Relaxed structures: GaP0.25Sb0.75/GaSb on GaSb(001)

Each layer is strained to the substrate's lattice, and an alloy is one quasirandom cell.

Bulk GaP0.25Sb0.75, strained in its (001) plane (16 Ga, 4 P and 12 Sb atoms), relaxed in r2SCAN+rVV10:
32
Lattice="8.6394 0 0 0 8.6394 0 0 0 11.5561" pbc="T T T"
Ga 0.014 4.15 0.615
Ga 0.133 0.16 0.722
Ga 4.307 4.133 0.657
Ga 4.166 0.178 0.755
P 2.122 0.098 2.122
Sb 6.495 0.073 2.117
Sb 6.507 4.24 2.132
Sb 2.135 4.276 2.146
Ga 2.14 6.66 3.425
Ga 6.486 6.488 3.526
Ga 2.024 2.035 3.598
Ga 6.64 2.142 3.722
P 0.032 2.127 5.017
Sb 4.309 2.135 5.004
Sb 0.018 6.505 5.021
Sb 4.294 6.512 5.006
Ga 0.004 0.171 6.422
Ga 0.029 4.14 6.386
Ga 4.323 0.031 6.537
Ga 4.3 4.293 6.493
Sb 2.138 0.061 7.985
Sb 6.507 0.062 7.988
Sb 2.14 4.244 7.979
Sb 6.503 4.256 7.982
Ga 2.132 6.47 9.36
Ga 6.508 6.498 9.408
Ga 6.475 2.131 9.634
Ga 2.16 2.152 9.609
P 0.03 2.134 10.87
P 4.284 2.135 10.883
Sb 0.028 6.493 10.897
Sb 4.292 6.491 10.883

A superlattice of the two layers (48 Ga, 6 P and 42 Sb atoms), relaxed in r2SCAN:
96
Lattice="8.6394 0 0 0 8.6394 0 0 0 35.6611" pbc="T T T"
Ga 0.009 4.331 0.617
Ga 4.309 4.286 0.698
Ga 4.15 0.036 0.819
Ga 0.158 8.633 0.757
Sb 6.507 0.012 2.149
P 2.119 0.021 2.187
Sb 2.122 4.312 2.172
Sb 6.516 4.297 2.162
Ga 2.138 6.631 3.531
Ga 2.017 2.026 3.596
Ga 6.487 6.485 3.631
Ga 6.649 2.14 3.696
P 0.027 2.123 5.029
Sb 4.314 2.134 5
Sb 0.017 6.496 5.109
Sb 4.293 6.505 5.09
Ga 0.025 4.12 6.432
Ga 0.002 0.18 6.465
Ga 4.302 4.269 6.535
Ga 4.32 0.05 6.575
Sb 2.138 0.072 8.027
Sb 6.503 0.073 8.028
Sb 2.14 4.232 8.021
Sb 6.501 4.244 8.024
Ga 2.133 6.47 9.394
Ga 6.504 6.498 9.437
Ga 6.472 2.133 9.68
Ga 2.158 2.153 9.659
P 0.025 2.137 10.912
P 4.284 2.137 10.925
Sb 0.024 6.494 10.932
Sb 4.293 6.491 10.923
Ga 0.01 4.148 12.215
Ga 0.126 0.167 12.316
Ga 4.305 4.13 12.257
Ga 4.168 0.185 12.351
P 2.121 0.108 13.708
Sb 6.492 0.084 13.721
Sb 6.503 4.231 13.736
Sb 2.134 4.272 13.746
Ga 2.139 6.672 14.992
Ga 6.481 6.489 15.108
Ga 2.027 2.03 15.209
Ga 6.636 2.143 15.351
P 0.04 2.122 16.64
Sb 0.024 6.511 16.579
Sb 4.283 6.522 16.572
Sb 4.298 2.129 16.65
Ga 0.004 0.138 18.025
Ga 0.047 4.173 17.962
Ga 4.272 4.334 18.082
Ga 4.321 8.633 18.161
Sb 6.507 4.305 19.515
Sb 2.128 0.017 19.611
Sb 6.516 0.02 19.606
Sb 2.128 4.301 19.601
Ga 2.161 2.16 21.143
Ga 6.484 2.185 21.111
Ga 2.116 6.478 21.106
Ga 6.524 6.459 21.075
Sb 4.329 2.168 22.644
Sb 4.326 6.475 22.583
Sb 8.635 2.169 22.654
Sb 8.633 6.473 22.665
Ga 4.325 8.628 24.144
Ga 8.637 0.005 24.174
Ga 0.001 4.318 24.185
Ga 4.322 4.335 24.152
Sb 2.169 4.325 25.692
Sb 6.474 4.324 25.691
Sb 2.168 8.638 25.692
Sb 6.474 8.638 25.691
Ga 2.166 2.167 27.222
Ga 6.478 2.162 27.213
Ga 2.163 6.476 27.226
Ga 6.481 6.48 27.216
Sb 4.329 2.168 28.747
Sb 8.635 2.168 28.749
Sb 4.329 6.475 28.746
Sb 8.634 6.474 28.747
Ga 4.322 0.002 30.254
Ga 4.342 4.322 30.285
Ga 8.621 4.325 30.297
Ga 0 8.637 30.265
Sb 2.169 4.325 31.782
Sb 2.169 8.636 31.775
Sb 6.473 8.637 31.786
Sb 6.473 4.323 31.869
Ga 2.161 2.16 33.285
Ga 2.185 6.482 33.305
Ga 6.476 2.116 33.36
Ga 6.459 6.525 33.374
Sb 0.034 2.128 34.839
Sb 0.035 6.517 34.825
Sb 4.282 2.13 34.851
Sb 4.286 6.51 34.914
